Relaxed surfaces of Ta4Ni25 (I-43m)

Miller indices refer to the conventional cell with roughly a = 8.8 Å. A slab's termination, or an adsorbate's site, needn't be the most stable one. Unless it was free, the lattice is the bulk crystal's, which may come from another functional.

A (100) slab (50 Ni and 8 Ta atoms), relaxed in RPBE with the first 32 atoms held:
58
Lattice="8.8744 0 0 0 8.8744 0 0 0 23.3856" pbc="T T F"
Ni 0 0 6.558
Ni 5.716 3.158 6.707
Ni 3.158 5.716 6.707
Ni 6.43 0.675 6.979
Ni 8.2 2.444 6.979
Ni 0.675 6.43 6.979
Ni 2.444 8.2 6.979
Ni 4.141 1.192 7.512
Ni 1.192 4.141 7.512
Ni 7.682 4.734 7.512
Ni 4.734 7.682 7.512
Ta 1.642 1.642 7.904
Ni 3.571 3.571 7.931
Ni 5.304 5.304 7.931
Ta 7.233 7.233 7.904
Ni 8.049 0.825 8.699
Ni 0.825 8.049 8.699
Ta 6.043 2.832 9.032
Ta 2.832 6.043 9.032
Ni 5.651 0.389 9.424
Ni 8.486 3.224 9.424
Ni 0.389 5.651 9.424
Ni 3.224 8.486 9.424
Ni 3.612 1.938 9.812
Ni 1.938 3.612 9.812
Ni 6.936 5.263 9.812
Ni 5.263 6.936 9.812
Ni 1.213 1.213 10.248
Ni 7.661 7.661 10.248
Ni 4.437 4.437 10.637
Ni 7.661 1.213 11.026
Ni 1.213 7.661 11.026
Ni 5.232 1.991 11.502
Ni 6.884 3.643 11.502
Ni 1.991 5.232 11.502
Ni 3.643 6.884 11.502
Ni 3.207 0.37 11.838
Ni 0.37 3.207 11.838
Ni 8.505 5.667 11.838
Ni 5.667 8.505 11.838
Ta 2.82 2.82 12.252
Ta 6.054 6.054 12.252
Ni 0.818 0.818 12.603
Ni 8.056 8.056 12.603
Ta 7.234 1.64 13.342
Ta 1.64 7.234 13.342
Ni 5.301 3.573 13.395
Ni 3.573 5.301 13.395
Ni 4.773 1.188 13.775
Ni 7.687 4.101 13.775
Ni 1.188 4.773 13.775
Ni 4.101 7.687 13.775
Ni 2.495 0.731 14.225
Ni 0.731 2.495 14.225
Ni 8.144 6.379 14.225
Ni 6.379 8.144 14.225
Ni 3.163 3.163 14.59
Ni 5.712 5.712 14.59

A (100) slab (50 Ni and 8 Ta atoms), relaxed in RPBE with the first 35 atoms held:
58
Lattice="8.8744 0 0 0 8.8744 0 0 0 23.3856" pbc="T T F"
Ni 3.181 3.181 6.31
Ni 5.694 5.694 6.31
Ni 2.502 0.741 6.657
Ni 0.741 2.502 6.657
Ni 8.133 6.373 6.657
Ni 6.373 8.133 6.657
Ni 4.781 1.191 7.12
Ni 7.683 4.093 7.12
Ni 1.191 4.781 7.12
Ni 4.093 7.683 7.12
Ta 7.24 1.634 7.542
Ta 1.634 7.24 7.542
Ni 5.303 3.571 7.557
Ni 3.571 5.303 7.557
Ni 0.82 0.82 8.28
Ni 8.054 8.054 8.28
Ta 2.832 2.832 8.643
Ta 6.043 6.043 8.643
Ni 3.224 0.389 9.035
Ni 0.389 3.224 9.035
Ni 8.486 5.651 9.035
Ni 5.651 8.486 9.035
Ni 5.263 1.938 9.423
Ni 6.936 3.612 9.423
Ni 1.938 5.263 9.423
Ni 3.612 6.936 9.423
Ni 7.661 1.213 9.86
Ni 1.213 7.661 9.86
Ni 4.437 4.437 10.248
Ni 1.213 1.213 10.637
Ni 7.661 7.661 10.637
Ni 3.612 1.938 11.074
Ni 1.938 3.612 11.074
Ni 6.936 5.263 11.074
Ni 5.263 6.936 11.074
Ni 5.661 0.384 11.467
Ni 8.49 3.214 11.467
Ni 0.384 5.661 11.467
Ni 3.214 8.49 11.467
Ta 6.045 2.829 11.834
Ta 2.829 6.045 11.834
Ni 8.028 0.846 12.184
Ni 0.846 8.028 12.184
Ta 1.642 1.642 12.981
Ni 3.571 3.571 12.952
Ni 5.304 5.304 12.952
Ta 7.232 7.232 12.981
Ni 4.143 1.193 13.372
Ni 1.193 4.143 13.372
Ni 7.681 4.731 13.372
Ni 4.731 7.681 13.372
Ni 6.43 0.669 13.914
Ni 8.206 2.445 13.914
Ni 0.669 6.43 13.914
Ni 2.445 8.206 13.914
Ni 5.721 3.153 14.163
Ni 3.153 5.721 14.163
Ni 0 0 14.313

A (100) slab with H added as an adsorbate (1 H, 50 Ni and 8 Ta atoms), relaxed in RPBE with the first 35 atoms held:
59
Lattice="8.8744 0 0 0 8.8744 0 0 0 23.3856" pbc="T T F"
Ni 3.181 3.181 6.31
Ni 5.694 5.694 6.31
Ni 2.502 0.741 6.657
Ni 0.741 2.502 6.657
Ni 8.133 6.373 6.657
Ni 6.373 8.133 6.657
Ni 4.781 1.191 7.12
Ni 7.683 4.093 7.12
Ni 1.191 4.781 7.12
Ni 4.093 7.683 7.12
Ta 7.24 1.634 7.542
Ta 1.634 7.24 7.542
Ni 5.303 3.571 7.557
Ni 3.571 5.303 7.557
Ni 0.82 0.82 8.28
Ni 8.054 8.054 8.28
Ta 2.832 2.832 8.643
Ta 6.043 6.043 8.643
Ni 3.224 0.389 9.035
Ni 0.389 3.224 9.035
Ni 8.486 5.651 9.035
Ni 5.651 8.486 9.035
Ni 5.263 1.938 9.423
Ni 6.936 3.612 9.423
Ni 1.938 5.263 9.423
Ni 3.612 6.936 9.423
Ni 7.661 1.213 9.86
Ni 1.213 7.661 9.86
Ni 4.437 4.437 10.248
Ni 1.213 1.213 10.637
Ni 7.661 7.661 10.637
Ni 3.612 1.938 11.074
Ni 1.938 3.612 11.074
Ni 6.936 5.263 11.074
Ni 5.263 6.936 11.074
Ni 5.658 0.385 11.467
Ni 8.49 3.217 11.467
Ni 0.382 5.666 11.482
Ni 3.208 8.492 11.482
Ta 6.044 2.831 11.835
Ta 2.832 6.042 11.829
Ni 8.028 0.846 12.183
Ni 0.845 8.029 12.184
Ta 1.634 1.649 12.98
Ni 3.571 3.57 12.95
Ni 5.305 5.304 12.95
Ta 7.225 7.24 12.98
Ni 4.131 1.187 13.369
Ni 1.195 4.158 13.366
Ni 7.687 4.743 13.369
Ni 4.717 7.679 13.366
Ni 6.426 0.675 13.912
Ni 8.2 2.448 13.912
Ni 0.655 6.442 13.956
Ni 2.432 8.219 13.956
Ni 5.719 3.155 14.163
Ni 3.17 5.705 14.157
Ni 8.858 0.016 14.336
H 1.104 7.77 14.982

A (100) slab with H added as an adsorbate (1 H, 50 Ni and 8 Ta atoms), relaxed in RPBE with the first 32 atoms held:
59
Lattice="8.8744 0 0 0 8.8744 0 0 0 23.3856" pbc="T T F"
Ni 0 0 6.558
Ni 5.716 3.158 6.707
Ni 3.158 5.716 6.707
Ni 6.43 0.675 6.979
Ni 8.2 2.444 6.979
Ni 0.675 6.43 6.979
Ni 2.444 8.2 6.979
Ni 4.141 1.192 7.512
Ni 1.192 4.141 7.512
Ni 7.682 4.734 7.512
Ni 4.734 7.682 7.512
Ta 1.642 1.642 7.904
Ni 3.571 3.571 7.931
Ni 5.304 5.304 7.931
Ta 7.233 7.233 7.904
Ni 8.049 0.825 8.699
Ni 0.825 8.049 8.699
Ta 6.043 2.832 9.032
Ta 2.832 6.043 9.032
Ni 5.651 0.389 9.424
Ni 8.486 3.224 9.424
Ni 0.389 5.651 9.424
Ni 3.224 8.486 9.424
Ni 3.612 1.938 9.812
Ni 1.938 3.612 9.812
Ni 6.936 5.263 9.812
Ni 5.263 6.936 9.812
Ni 1.213 1.213 10.248
Ni 7.661 7.661 10.248
Ni 4.437 4.437 10.637
Ni 7.661 1.213 11.026
Ni 1.213 7.661 11.026
Ni 5.223 1.999 11.488
Ni 6.875 3.652 11.488
Ni 1.995 5.227 11.506
Ni 3.648 6.88 11.506
Ni 3.216 0.363 11.844
Ni 8.511 5.659 11.844
Ni 0.354 3.181 11.865
Ni 5.693 8.521 11.865
Ta 2.81 2.817 12.236
Ta 6.058 6.064 12.236
Ni 0.831 0.813 12.59
Ni 8.061 8.044 12.59
Ta 1.683 7.191 13.336
Ta 7.185 1.689 13.364
Ni 5.279 3.595 13.385
Ni 3.564 5.31 13.422
Ni 4.728 1.207 13.754
Ni 7.667 4.147 13.754
Ni 1.192 4.665 13.775
Ni 4.209 7.682 13.775
Ni 2.476 0.659 14.236
Ni 8.215 6.398 14.236
Ni 0.59 2.358 14.349
Ni 6.517 8.284 14.349
Ni 3.109 3.132 14.569
Ni 5.742 5.766 14.569
H 8.024 0.85 14.87
